Relaxed structures from a DFT study of an ordered monolayer of the amine C12H27N (R-NH2 → RNH2*, R = dodecyl) on bare α-Al2O3(0001)

They can include metastable forms, forms that only their symmetry keeps from distorting, and reference structures, such as a clean host or a free molecule. Many lattices were held, and may come from another functional. Learned potentials proposed many of the starting structures, and made any amorphous part.

A free molecule (12 C, 27 H and 1 N atoms), relaxed in rev-vdW-DF2:
40
pbc="F F F"
N 0.478 0.152 -7.767
C -0.388 0.035 -6.587
C 0.437 0.1 -5.307
C -0.414 0.026 -4.041
C 0.411 0.073 -2.754
C -0.436 0.004 -1.484
C 0.39 0.048 -0.198
C -0.458 -0.021 1.072
C 0.366 0.024 2.359
C -0.482 -0.048 3.628
C 0.342 -0.002 4.915
C -0.506 -0.073 6.186
C 0.331 -0.024 7.465
H -0.069 0.114 -8.63
H 1.139 -0.629 -7.802
H -1.097 0.881 -6.607
H -1.001 -0.894 -6.573
H 1.167 -0.733 -5.306
H 1.029 1.033 -5.314
H -1.14 0.862 -4.038
H -1.016 -0.903 -4.053
H 1.137 -0.763 -2.755
H 1.015 0.999 -2.741
H -1.041 -0.923 -1.497
H -1.16 0.842 -1.482
H 0.995 0.976 -0.184
H 1.114 -0.789 -0.201
H -1.183 0.814 1.074
H -1.062 -0.948 1.058
H 0.968 0.953 2.375
H 1.093 -0.811 2.358
H -1.209 0.786 3.629
H -1.083 -0.977 3.613
H 0.944 0.927 4.931
H 1.068 -0.836 4.915
H -1.232 0.761 6.185
H -1.106 -1 6.17
H 0.917 0.908 7.519
H -0.3 -0.076 8.366
H 1.042 -0.865 7.505

A free molecule (12 C, 27 H and 1 N atoms), relaxed in rev-vdW-DF2:
40
pbc="F F F"
N 0.309 0.014 -7.868
C -0.441 0.008 -6.61
C 0.391 0.006 -5.323
C -0.461 0 -4.052
C 0.367 0.001 -2.767
C -0.477 -0.003 -1.493
C 0.358 0.001 -0.213
C -0.481 -0.003 1.065
C 0.356 0 2.343
C -0.481 -0.003 3.622
C 0.357 -0.005 4.9
C -0.48 -0.006 6.18
C 0.371 -0.008 7.449
H 0.919 0.833 -7.919
H 0.916 -0.807 -7.929
H -1.107 0.89 -6.612
H -1.104 -0.875 -6.618
H 1.053 0.892 -5.32
H 1.057 -0.878 -5.325
H -1.124 -0.885 -4.059
H -1.129 0.882 -4.056
H 1.036 -0.881 -2.764
H 1.031 0.886 -2.762
H -1.146 0.879 -1.496
H -1.14 -0.889 -1.495
H 1.028 -0.88 -0.212
H 1.02 0.888 -0.212
H -1.144 -0.889 1.064
H -1.151 0.879 1.065
H 1.025 -0.882 2.343
H 1.019 0.886 2.343
H -1.148 0.88 3.624
H -1.147 -0.887 3.62
H 1.023 -0.888 4.9
H 1.023 0.879 4.901
H -1.144 0.877 6.179
H -1.145 -0.888 6.177
H 1.022 0.881 7.49
H -0.251 -0.009 8.356
H 1.022 -0.896 7.487

A slab (8 Al, 12 C, 27 H, 1 N and 12 O atoms), relaxed in rev-vdW-DF2 with the first 5 atoms held:
60
Lattice="4.4914 -1.5559 0 -0.8983 4.6676 0 0 0 42" pbc="T T F"
Al 0.001 0 1
O 2.917 -0.966 1.137
O 1.299 1.069 1.137
O 3.871 1.453 1.137
Al 0.899 2.593 2.002
Al 2.696 0.519 2.305
O -0.216 1.618 3.294
O 2.298 2.112 3.3
O 0.614 4.044 3.299
Al -0.898 4.666 4.193
Al 0.898 2.59 4.628
O 3.099 -1.069 5.511
O 1.106 0.965 5.512
O 3.872 1.647 5.508
Al 2.688 0.508 6.506
Al 3.591 3.102 6.783
O 2.47 1.98 7.65
O 1.51 -0.429 7.67
O 4.081 -0.068 7.766
Al 0.899 2.581 8.024
H 2.179 3.566 9.665
H 2.738 1.284 9.935
N 1.44 2.893 9.954
H 0.766 3.402 10.537
C 2.011 1.72 10.646
H 1.197 0.977 10.753
H 3.428 2.778 11.895
C 2.619 2.03 12.011
H 3.955 0.329 12.112
C 3.161 0.796 12.725
H 1.857 2.509 12.655
H 2.355 0.039 12.796
C 3.692 1.093 14.127
H 0.004 3.409 14.064
H 0.54 0.957 14.275
H 2.888 1.558 14.728
H 3.416 -0.893 14.925
C -0.272 1.423 14.865
H 1.032 2.502 16.212
C 0.232 1.739 16.271
H 1.574 0.053 16.447
H 3.907 0.649 16.855
C 0.755 0.522 17.026
H 3.547 2.872 17.086
C 1.249 0.847 18.435
H 2.05 1.61 18.378
H 2.588 -0.837 18.622
H 0.428 1.317 19.01
C 1.765 -0.37 19.195
H 0.065 3.536 19.244
C 2.247 -0.056 20.611
H 3.053 0.702 20.567
H 2.682 2.927 20.79
H 1.425 0.411 21.186
H 1.051 2.625 21.387
C 1.854 3.384 21.362
C 3.211 -0.982 22.787
H 4.03 -0.243 22.797
H 2.675 2.777 23.296
H 2.385 -0.568 23.39

A slab (8 Al, 12 C, 27 H, 1 N and 12 O atoms), relaxed in rev-vdW-DF2 with the first 5 atoms held:
60
Lattice="4.4914 -1.5559 0 -0.8983 4.6676 0 0 0 42" pbc="T T F"
Al 0.001 0 1
O 2.917 -0.966 1.137
O 1.299 1.069 1.137
O 3.871 1.453 1.137
Al 0.899 2.593 2.002
Al 2.696 0.519 2.305
O -0.217 1.618 3.294
O 2.298 2.114 3.299
O 0.614 4.045 3.3
Al 0 0 4.192
Al 0.897 2.592 4.628
O 3.103 -1.07 5.513
O 1.104 0.969 5.513
O 3.867 1.645 5.506
Al 2.688 0.508 6.506
Al 3.589 3.097 6.782
O 1.517 -0.441 7.638
O 2.48 1.973 7.672
O 4.091 -0.076 7.78
Al 0.91 2.576 8.034
H 2.985 -0.883 9.576
N 1.36 3.127 9.935
H 0.852 -0.027 9.977
H 1.825 2.421 10.515
C 0.304 3.852 10.667
H -0.544 3.154 10.807
H 2.49 0.437 11.874
C 1.637 -0.256 12.017
H 0.148 1.309 12.14
H 1.12 3.591 12.655
C 0.51 0.461 12.753
H 3.241 2.885 12.846
C 0.906 0.956 14.143
H 1.774 1.638 14.061
H 3.918 0.97 14.288
H 1.257 0.099 14.748
C -0.222 1.664 14.887
H 3.402 -0.576 14.965
H 1.042 2.822 16.206
C 0.175 2.138 16.283
H 3.189 2.152 16.452
H 0.528 1.273 16.877
C 3.541 1.281 17.038
H 2.673 0.597 17.109
C -0.551 3.293 18.44
H 0.317 3.977 18.372
H 2.463 3.303 18.619
H -0.2 2.42 19.022
C 2.811 2.427 19.198
H 1.944 1.741 19.256
H 0.467 0.449 20.558
C 3.196 2.869 20.61
H 2.615 -0.238 20.795
H 3.545 1.994 21.188
H 1.191 2.858 21.397
C 2.056 3.545 21.365
C 3.332 -0.709 22.786
H 4.176 0.001 22.784
H 2.489 -0.225 23.305
H 2.74 3.085 23.385

A slab (8 Al, 12 C, 27 H, 1 N and 12 O atoms), relaxed in rev-vdW-DF2 with the first 5 atoms held:
60
Lattice="4.4914 -1.5559 0 -0.8983 4.6676 0 0 0 42" pbc="T T F"
Al 0.001 0 1
O 2.917 -0.966 1.137
O 1.299 1.069 1.137
O 3.871 1.453 1.137
Al 0.899 2.593 2.002
Al 2.696 0.519 2.306
O -0.216 1.621 3.299
O 2.3 2.115 3.296
O 0.613 4.046 3.298
Al 0.001 0.002 4.192
Al 0.9 2.595 4.629
O 1.124 0.971 5.51
O -0.619 3.221 5.513
O 2.198 3.594 5.511
Al 2.699 0.523 6.511
Al 0.007 0.003 6.78
O 1.527 -0.398 7.691
O 4.098 -0.03 7.667
O 2.494 2.016 7.723
Al 0.909 2.608 8.018
H -0.233 1.735 9.808
H 3.577 2.435 9.9
N 0.476 2.46 10.017
H 1.196 2.052 10.621
C -0.157 3.645 10.629
H 1.51 -0.23 10.683
H 2.95 1.035 11.908
C 3.742 1.803 12.006
H 2.386 3.494 12.089
H 0.025 2.905 12.654
C 3.175 3.03 12.712
H 0.376 0.684 12.805
H 1.826 1.942 14.009
C 2.619 2.71 14.099
H 2.157 -0.282 14.241
H 3.415 2.245 14.71
C 2.961 -0.748 14.843
H 3.752 0.02 14.933
H 0.736 2.809 16.145
C 1.528 3.579 16.233
H 1.065 0.582 16.399
H 2.334 3.111 16.83
C 1.876 0.115 16.989
H 2.669 0.884 17.069
H -0.332 3.677 18.31
C 1.362 -0.225 18.387
H 0.007 1.448 18.574
H 2.175 -0.696 18.97
C 0.829 0.982 19.151
H 1.625 1.749 19.213
H 3.132 3 20.504
C 0.339 0.651 20.56
H 3.484 0.768 20.757
H 1.161 0.183 21.134
C -0.174 1.868 21.323
H 0.623 2.633 21.352
H 3.051 -0.754 22.749
C 3.864 -0.008 22.746
H 3.494 0.892 23.264
H 0.203 1.135 23.343

A slab (24 Al, 24 C, 54 H, 2 N and 36 O atoms), relaxed in rev-vdW-DF2 with the first 15 atoms held:
140
Lattice="1.7966 12.4468 0 -4.4914 1.5559 0 0 0 42" pbc="T T F"
Al -4.49 1.556 1
Al -0.897 4.668 1
Al -1.796 9.335 1
O -1.574 0.59 1.137
O -3.192 2.625 1.137
O -0.621 3.009 1.137
O -2.472 5.258 1.137
O 0.401 5.737 1.137
O -1.519 7.677 1.137
O 1.121 8.369 1.137
O -0.498 10.404 1.137
O -2.417 12.344 1.137
Al -3.592 4.149 2.002
Al 0.001 7.261 2.002
Al -0.897 11.929 2.002
Al -1.798 2.072 2.307
Al -2.695 6.737 2.303
Al 0.904 9.861 2.306
O -0.218 1.625 3.295
O -2.201 3.674 3.289
O -3.88 5.622 3.308
O -1.101 6.284 3.299
O -3.065 8.332 3.319
O -0.28 8.702 3.303
O -2.021 10.945 3.302
O 0.497 11.448 3.297
O -1.187 13.378 3.294
Al -0.002 0.002 4.203
Al -0.921 4.653 4.2
Al -1.771 9.35 4.221
Al -3.6 4.145 4.642
Al 0.018 7.252 4.555
Al -0.898 11.94 4.644
O -1.393 0.497 5.51
O -3.381 2.518 5.505
O -0.626 3.229 5.492
O -2.288 5.158 5.495
O -0.689 10.289 5.498
O -2.425 12.554 5.497
O 0.225 5.705 5.583
O -1.433 7.83 5.59
O -3.214 9.777 5.552
Al -1.805 2.061 6.529
Al 0.909 9.892 6.541
Al -2.7 6.7 6.577
Al -4.488 1.571 6.805
Al -0.923 4.621 6.804
Al -1.776 9.357 6.853
Al -0.014 7.234 7.315
O -2.978 1.141 7.693
O -0.398 1.525 7.734
O -2.043 3.529 7.654
O 0.6 4.217 7.655
O -1.305 6.147 7.729
O -2.916 8.222 7.679
O -0.249 8.908 7.686
O -2.184 10.887 7.675
O 0.669 11.355 7.665
Al -3.586 4.141 8.112
Al -0.896 11.943 8.092
H -2.232 5.308 9.541
H -2.335 9.598 9.798
H 0.116 9.904 9.774
N -2.941 4.656 9.944
H -1.632 3.054 10.13
N -0.669 11.839 10.051
H 0.191 12.389 10.185
H -3.821 2.112 10.515
H -3.594 5.237 10.484
C -0.478 10.439 10.537
H -1.411 12.301 10.587
C -2.317 3.616 10.79
H -1.071 7.71 10.754
C -1.811 9.738 10.759
H -3.443 7.334 11.205
C -3.385 2.687 11.357
H -2.453 10.374 11.404
C -1.572 8.403 11.457
H 0.078 10.457 11.491
H -1.733 4.071 11.612
H -4.208 3.295 11.783
C -2.827 7.744 12.031
H -2.014 1.153 12.056
H -2.662 12.77 12.101
H -0.863 8.564 12.297
C -2.865 1.744 12.444
H -3.457 8.506 12.528
H -1.732 5.963 12.579
H 0.336 3.777 12.823
C -2.454 6.662 13.044
C -2.159 13.253 12.961
H -2.457 2.335 13.284
H -0.906 11.544 13.407
H 1.175 9.251 13.523
H 1.544 12.295 13.457
C -3.619 5.87 13.632
H -1.899 7.143 13.876
C -1.674 12.161 13.914
H 0.131 5.007 14.074
H -2.357 4.233 14.257
H -0.271 1.892 14.38
C -2.809 11.258 14.399
C -3.158 4.864 14.687
H -1.597 9.516 14.827
H -1.171 12.624 14.785
H 0.917 10.319 14.908
H 0.508 7.217 14.974
C 0.221 2.411 15.226
C -2.35 10.146 15.34
H -2.687 5.41 15.527
H -0.564 3.036 15.694
H -2.976 2.321 15.763
C 0.994 7.711 15.839
H 0.931 12.385 15.909
C -3.772 2.93 16.234
H -1.833 10.596 16.211
H 0.218 8.351 16.3
H -2.289 7.557 16.386
H -0.23 5.31 16.527
C -0.377 0.451 16.761
C -3.054 8.209 16.85
H -3.291 3.449 17.085
H -1.168 1.056 17.245
H -1.769 12.806 17.263
C 0.287 5.796 17.379
H 0.345 10.386 17.438
H -2.551 8.709 17.701
C -2.559 13.406 17.75
H -2.999 5.635 17.895
H -0.467 6.45 17.858
H -0.942 3.364 18.063
C 0.832 10.925 18.269
C -3.757 6.281 18.375
H -3.868 1.473 18.6
H 0.05 11.495 18.797
C -0.419 3.867 18.894
H 1.229 10.172 18.968
H -3.244 6.769 19.225
H -1.162 4.481 19.429
H -0.067 3.087 19.588

A slab (24 Al, 24 C, 54 H, 2 N and 36 O atoms), relaxed in rev-vdW-DF2 with the first 15 atoms held:
140
Lattice="2.6948 7.7793 0 -5.3896 6.2234 0 0 0 42" pbc="T T F"
Al -0.897 4.668 1
Al -5.389 6.224 1
Al -1.796 9.335 1
O -0.621 3.009 1.137
O -2.472 5.258 1.137
O 0.401 5.737 1.137
O -4.091 7.293 1.137
O -1.519 7.677 1.137
O 1.121 8.369 1.137
O -3.37 9.925 1.137
O -0.498 10.404 1.137
O -2.417 12.344 1.137
Al 0.899 2.594 2.002
Al -3.592 4.149 2.002
Al 0.001 7.261 2.002
Al -1.794 2.073 2.306
Al 1.794 5.186 2.307
Al -2.692 6.745 2.306
O -0.219 1.625 3.29
O -2.19 3.676 3.297
O 0.618 4.046 3.295
O -3.885 5.599 3.298
O -1.118 6.28 3.313
O 1.411 6.779 3.311
O -3.092 8.335 3.29
O -0.286 8.723 3.312
O -2.008 10.951 3.298
Al 0 0.024 4.207
Al -0.88 4.655 4.217
Al -1.815 9.325 4.206
Al -3.594 4.151 4.548
Al 0.004 7.256 4.65
Al -4.489 8.817 4.644
O -0.615 3.219 5.507
O 0.214 5.622 5.52
O -4.272 7.184 5.492
O -1.523 7.9 5.497
O 1.319 8.253 5.505
O -3.188 9.817 5.506
O -2.342 5.122 5.553
O -0.673 10.379 5.571
O -2.364 12.506 5.572
Al -1.76 2.063 6.549
Al -2.696 6.765 6.53
Al 1.776 5.161 6.57
Al -0.004 0.009 6.819
Al -0.877 4.665 6.838
Al -1.81 9.313 6.817
Al -0.896 11.902 7.292
O -3.856 5.791 7.65
O -0.265 8.9 7.641
O -0.384 1.523 7.697
O -2.011 3.553 7.689
O 0.622 4.241 7.732
O -1.287 6.209 7.671
O 1.573 6.673 7.704
O -2.93 8.225 7.697
O -2.198 10.843 7.698
Al 0.893 2.593 8.131
Al 0.01 7.26 8.097
H -3.373 6.792 9.495
H -0.693 8.572 9.926
H -4.995 6.495 10.017
N -0.437 7.579 10.05
H -1.314 7.047 10.13
N -4.409 8.512 10.106
C -4.091 7.061 10.287
H 1.601 5.715 10.534
H -3.666 9.1 10.505
H 0.105 2.547 10.578
H -2.336 5.073 10.839
H 0.04 5.258 11.238
C 0.416 7.381 11.242
H 1.273 8.069 11.154
H -3.909 4.548 11.408
C 0.904 5.94 11.366
C -3.068 5.223 11.658
C -3.559 6.675 11.654
H -2.72 7.344 11.936
H -0.137 7.667 12.159
H -2.568 10.258 12.19
H -1.212 3.204 12.316
H -4.327 6.811 12.441
C 1.548 5.698 12.735
H 1.212 3.562 12.774
C -3.343 10.493 12.949
H -0.118 10.483 12.876
H -3.003 12.628 12.884
C -2.458 4.837 13.002
C -1.975 3.393 13.099
H -1.613 5.517 13.23
H 0.81 5.938 13.528
H -3.203 5.016 13.804
H -1.53 8.561 13.8
H -0.175 1.392 13.872
C -2.773 10.244 14.348
H -3.144 8.113 14.364
H 0.907 8.723 14.436
C -1.393 3.071 14.476
H -1.937 10.943 14.537
C -0.938 1.624 14.64
C -2.302 8.805 14.559
H -0.542 3.751 14.681
H -3.548 10.489 15.101
H -2.153 3.304 15.248
H -4.513 5.894 15.396
H -0.495 6.854 15.367
H -2.114 6.394 15.904
H 1.962 6.97 15.94
C -0.365 1.32 16.025
C -1.739 8.525 15.952
C -1.272 7.079 16.126
H 0.478 2.008 16.233
C -5.282 6.098 16.168
H -0.897 9.213 16.161
H -2.511 8.753 16.713
H -1.13 1.54 16.796
H -3.459 4.137 16.865
H 0.543 5.122 16.907
H -1.07 4.634 17.433
H -2.374 11.411 17.378
C -4.712 5.756 17.544
C -0.72 6.769 17.517
C -1.538 12.086 17.639
C -0.238 5.326 17.666
H 0.114 7.461 17.744
H -3.873 6.439 17.779
H -1.5 6.976 18.276
H -2.786 13.722 18.32
H -3.802 9.556 18.463
H -0.039 2.851 18.994
H -0.628 10.665 19.03
C -0.981 11.709 19.01
C 0.315 5.004 19.055
C 0.787 3.556 19.188
H -2.828 4.577 19.287
H 1.15 5.691 19.282
H -0.462 5.212 19.813
H -1.749 11.816 19.794
H -4.21 9.569 20.194

A slab (24 Al, 24 C, 54 H, 2 N and 36 O atoms), relaxed in rev-vdW-DF2 with the first 15 atoms held:
140
Lattice="1.7966 12.4468 0 -4.4914 1.5559 0 0 0 42" pbc="T T F"
Al -4.49 1.556 1
Al -0.897 4.668 1
Al -1.796 9.335 1
O -1.574 0.59 1.137
O -3.192 2.625 1.137
O -0.621 3.009 1.137
O -2.472 5.258 1.137
O 0.401 5.737 1.137
O -1.519 7.677 1.137
O 1.121 8.369 1.137
O -0.498 10.404 1.137
O -2.417 12.344 1.137
Al -3.592 4.149 2.002
Al 0.001 7.261 2.002
Al -0.897 11.929 2.002
Al -1.799 2.073 2.311
Al -2.695 6.737 2.301
Al 0.904 9.862 2.307
O -0.219 1.626 3.301
O -2.2 3.673 3.289
O -3.88 5.619 3.308
O -1.102 6.285 3.294
O -3.063 8.337 3.312
O -0.278 8.705 3.298
O -2.023 10.946 3.31
O 0.497 11.45 3.298
O -1.19 13.38 3.299
Al -0.007 0.005 4.209
Al -0.919 4.654 4.203
Al -1.767 9.347 4.223
Al 0.019 7.25 4.542
Al -3.601 4.146 4.648
Al -0.903 11.944 4.648
O -1.399 0.494 5.518
O -3.375 2.524 5.519
O -0.634 3.23 5.502
O -2.282 5.153 5.492
O -0.687 10.297 5.5
O -2.433 12.563 5.509
O 0.238 5.701 5.555
O -1.432 7.847 5.566
O -3.23 9.773 5.563
Al -1.805 2.071 6.548
Al -2.685 6.706 6.556
Al 0.905 9.905 6.55
Al 0 0.017 6.813
Al -0.913 4.63 6.81
Al -1.767 9.359 6.854
Al 0.02 7.263 7.274
O -3.861 5.772 7.626
O -2.174 10.9 7.642
O -2.979 1.15 7.709
O -0.403 1.531 7.705
O -2.025 3.559 7.73
O -1.269 6.181 7.671
O -2.902 8.222 7.675
O -0.243 8.924 7.692
O 0.675 11.365 7.722
Al -3.601 4.138 8.124
Al -0.891 11.956 8.122
H -1.983 5.738 9.543
H -2.16 11.042 9.795
H -0.072 3.777 9.878
N -3.767 4.694 10.031
N -1.363 11.649 10.062
H -2.437 13.429 10.247
H -3.509 7.423 10.429
C -2.57 5.5 10.45
H -1.909 1.62 10.595
H -0.694 11.059 10.571
H -4.045 4.027 10.757
H -1.107 7.864 10.75
C -1.814 12.788 10.896
H -1.96 4.858 11.109
C -2.945 6.798 11.149
C -2.42 1.121 11.442
C -1.706 7.556 11.63
H -2.439 12.422 11.734
H -2.619 9.506 11.883
H 0.101 12.855 11.887
H -3.61 6.591 12.013
H -3.544 2.861 12.087
H -1.067 6.872 12.224
H -0.15 9.806 12.34
H -1.006 3.285 12.353
C -2.832 2.13 12.514
C -2.054 8.771 12.489
C -1.659 2.877 13.149
C -0.838 9.44 13.13
H -3.402 1.61 13.308
H -2.746 8.456 13.297
H -2.691 4.749 13.485
H -1.785 11.351 13.529
H -1.034 2.16 13.717
H -0.259 8.678 13.689
H -0.214 5.094 13.918
H 0.683 11.647 13.951
C -2.088 4.024 14.066
C -1.2 10.586 14.075
C -0.908 4.752 14.711
C 0.01 11.246 14.736
H -2.759 3.635 14.856
H -1.88 6.674 14.937
H -1.878 10.199 14.862
H -0.955 13.138 15.167
H -0.33 4.039 15.331
H 0.599 10.479 15.275
H 0.563 7.013 15.425
H -0.275 0.976 15.565
C -1.318 5.953 15.564
C -0.362 12.371 15.702
C -0.13 6.662 16.216
C -0.948 0.589 16.356
H -2.024 5.623 16.352
H -1.102 8.578 16.488
H -1.032 11.97 16.488
H -1.922 2.479 16.759
H 0.445 5.934 16.821
H 1.436 12.274 16.903
H -3.136 10.451 16.977
H -3.926 4.331 17.109
C -0.535 7.845 17.096
C -1.314 1.73 17.305
C 0.652 8.545 17.76
C -0.098 2.421 17.922
H -1.236 7.494 17.879
H -0.314 10.46 18.023
H -1.966 1.343 18.113
H -1.046 4.356 18.27
H -3.274 9.368 18.368
H -3.999 3.237 18.493
C 0.246 9.73 18.637
H -2.338 12.344 18.552
C -0.47 3.597 18.826
H 0.424 4.089 19.241
C 1.434 10.422 19.304
H -0.462 9.381 19.412
H -1.093 3.264 19.672
H 1.115 11.286 19.909
H -2.514 11.284 19.967

A slab (16 Al, 12 C, 27 H, 1 N and 24 O atoms), relaxed in rev-vdW-DF2 with the first 10 atoms held:
80
Lattice="2.6948 7.7793 0 -4.4914 1.5559 0 0 0 42" pbc="T T F"
Al -4.49 1.556 1
Al -0.897 4.668 1
O -1.574 0.59 1.137
O -3.192 2.625 1.137
O -0.621 3.009 1.137
O -2.472 5.258 1.137
O 0.401 5.737 1.137
O -1.519 7.677 1.137
Al -3.592 4.149 2.002
Al 0.001 7.261 2.002
Al -1.794 2.078 2.305
Al -2.695 6.739 2.305
O -0.224 1.616 3.303
O -2.201 3.671 3.29
O 0.608 4.058 3.303
O -1.106 6.286 3.297
O 1.418 6.779 3.313
O -0.282 8.705 3.299
Al -4.473 1.562 4.217
Al -0.915 4.662 4.205
Al 0.894 2.598 4.643
Al 0.009 7.255 4.577
O -3.385 2.511 5.495
O -0.631 3.23 5.49
O -2.291 5.159 5.495
O 1.276 8.237 5.546
O 0.223 5.684 5.562
O -1.462 7.853 5.563
Al -1.794 2.101 6.534
Al -2.7 6.709 6.565
Al -4.476 1.583 6.836
Al -0.917 4.639 6.813
Al -0.008 7.244 7.453
O -2.957 1.143 7.695
O -0.392 1.555 7.673
O -2.05 3.556 7.66
O 0.606 4.235 7.676
O -1.31 6.162 7.712
O 1.587 6.671 7.687
Al 0.893 2.603 8.131
H -2.525 2.172 9.823
H -0.518 0.498 9.875
N -3.272 4.123 10.075
H -2.387 4.649 10.123
C -3.093 2.728 10.589
H -1.09 7.807 10.636
H 0.543 3.078 10.655
C 0.044 0.519 10.825
H 0.972 6.041 10.814
C -1.609 8.439 11.38
H -0.536 1.132 11.545
H -2.508 2.751 11.528
C 1.538 6.251 11.744
H -2.205 5.789 12.014
H -0.273 4.151 12.132
H 0.934 6.98 12.32
H -0.966 8.463 12.284
C 1.689 4.978 12.575
C 0.364 4.358 13.019
H -3.365 3.902 13.248
H -1.423 2.276 13.386
H -2.2 6.763 13.476
H -0.206 5.101 13.607
C 0.538 3.076 13.835
H -0.004 0.403 14.279
C -0.774 2.421 14.272
H 0.185 8.022 14.476
H -3.341 4.856 14.731
H -1.327 3.105 14.944
C -0.569 1.071 14.959
H 1.617 6.153 15.357
C 0.824 8.161 15.371
H -0.911 5.954 15.591
H 0.072 1.208 15.851
C 1.048 6.806 16.044
H -2.441 1.042 16.051
C -0.248 6.11 16.459
H -0.052 5.124 16.911
H 1.694 6.945 16.931
H -0.807 6.713 17.193

A slab (16 Al, 12 C, 27 H, 1 N and 24 O atoms), relaxed in rev-vdW-DF2 with the first 10 atoms held:
80
Lattice="2.6948 7.7793 0 -4.4914 1.5559 0 0 0 42" pbc="T T F"
Al -4.49 1.556 1
Al -0.897 4.668 1
O -1.574 0.59 1.137
O -3.192 2.625 1.137
O -0.621 3.009 1.137
O -2.472 5.258 1.137
O 0.401 5.737 1.137
O -1.519 7.677 1.137
Al -3.592 4.149 2.002
Al 0.001 7.261 2.002
Al -1.794 2.078 2.305
Al -2.695 6.739 2.304
O -0.224 1.617 3.305
O -2.2 3.672 3.29
O 0.609 4.056 3.306
O -1.107 6.286 3.297
O 1.418 6.78 3.31
O -0.281 8.706 3.297
Al -4.472 1.562 4.214
Al -0.916 4.662 4.207
Al 0.892 2.597 4.646
Al 0.011 7.255 4.576
O -3.374 2.513 5.495
O -0.636 3.231 5.497
O -2.289 5.151 5.502
O 1.279 8.235 5.541
O 0.225 5.683 5.554
O -1.463 7.856 5.556
Al -1.789 2.101 6.539
Al -2.695 6.71 6.556
Al -4.47 1.576 6.825
Al -0.916 4.639 6.82
Al 0.005 7.245 7.467
O -0.378 1.552 7.641
O -2.95 1.145 7.696
O -2.032 3.558 7.724
O 0.62 4.232 7.654
O -1.301 6.167 7.707
O 1.598 6.668 7.688
Al 0.894 2.6 8.14
H -3.915 1.68 9.888
H -1.309 1.755 9.861
H 0.065 3.772 10.012
N 0.479 2.829 10.07
C -0.507 1.845 10.612
H -3.203 4.46 10.697
H 1.07 7.074 10.695
C 0.162 0.499 10.843
H -1.618 6.974 10.864
C 1.882 7.257 11.424
H -3.479 2.184 11.545
H -0.934 2.231 11.557
C -1.942 7.487 11.792
H 0.715 4.803 12.042
H -1.824 4.71 12.177
H 1.404 7.683 12.331
H -1.022 7.689 12.375
C 1.638 5.021 12.614
C -2.196 5.27 13.062
H 0.453 2.605 13.293
H -2.072 2.534 13.44
H 1.297 5.571 13.513
H -1.289 5.503 13.65
C -3.126 4.373 13.881
H -4.346 1.931 14.316
C -2.499 3.05 14.323
H 0.225 8.043 14.545
H 1.02 3.375 14.774
C -3.498 2.113 15.004
H -1.647 3.248 15.001
H -2.071 7.461 15.393
C -0.208 8.55 15.431
H -0.207 5.744 15.66
H -3.93 2.62 15.889
H -2.057 0.943 16.124
C -1.23 7.625 16.092
C -0.648 6.278 16.519
H -1.418 5.624 16.959
H -1.665 8.135 16.972
H 0.15 6.408 17.268

A slab (16 Al, 12 C, 27 H, 1 N and 24 O atoms), relaxed in rev-vdW-DF2 with the first 10 atoms held:
80
Lattice="2.6948 7.7793 0 -4.4914 1.5559 0 0 0 42" pbc="T T F"
Al -4.49 1.556 1
Al -0.897 4.668 1
O -1.574 0.59 1.137
O -3.192 2.625 1.137
O -0.621 3.009 1.137
O -2.472 5.258 1.137
O 0.401 5.737 1.137
O -1.519 7.677 1.137
Al -3.592 4.149 2.002
Al 0.001 7.261 2.002
Al -1.797 2.071 2.304
Al -2.692 6.745 2.304
O -0.208 1.618 3.298
O -2.176 3.667 3.311
O 0.617 4.037 3.298
O -1.122 6.284 3.304
O 1.393 6.783 3.29
O -0.289 8.724 3.305
Al -0.88 4.673 4.214
Al 2.677 7.773 4.206
Al -3.583 4.142 4.578
Al -0.005 7.266 4.644
O -1.391 0.487 5.499
O -2.315 5.124 5.542
O 0.215 5.623 5.493
O -1.531 7.898 5.493
O -3.368 2.569 5.558
O -0.566 3.187 5.559
Al 1.802 5.211 6.532
Al -1.799 2.042 6.56
Al -0.88 4.692 6.83
Al 2.68 7.753 6.816
Al -3.596 4.136 7.469
O -2.979 1.118 7.668
O -0.408 1.498 7.709
O -2.001 3.559 7.689
O 0.639 4.259 7.695
O -1.282 6.223 7.653
O 1.554 6.668 7.691
Al 0.001 7.264 8.134
H -2.209 7.541 9.676
H -1.573 5.12 9.926
N -0.158 7.424 10.105
H 0.56 4.189 10.229
H 0.113 8.404 10.271
C -1.581 7.194 10.515
H 0.469 6.838 10.668
H -3.416 3.376 10.834
C -1.855 5.729 10.803
C 1.161 3.963 11.129
H -1.273 2.503 11.221
H -1.799 7.794 11.416
C 0.847 2.555 11.632
H -1.239 5.401 11.662
H 0.86 4.683 11.918
H -0.628 0.233 12.078
C -0.598 2.387 12.09
H -2.994 1.081 12.532
H -2.973 3.876 12.479
C -0.849 1.052 12.789
H -0.852 3.207 12.789
H 0.418 6.5 13.18
C -2.262 0.88 13.333
H -0.127 0.934 13.617
H -1.952 7.235 13.556
C 0.172 7.277 13.931
H -2.45 1.651 14.104
H -1.23 4.908 14.254
C -1.263 7.067 14.403
H 0.872 4.032 14.474
H 0.867 7.107 14.774
C -1.53 5.68 14.989
H -1.515 7.837 15.158
H -2.977 3.286 15.315
C -2.99 5.464 15.373
H -0.889 5.523 15.876
C -3.26 4.099 16.003
H 1.193 4.705 16.074
H 0.165 2.415 16.25
H -2.68 3.965 16.931
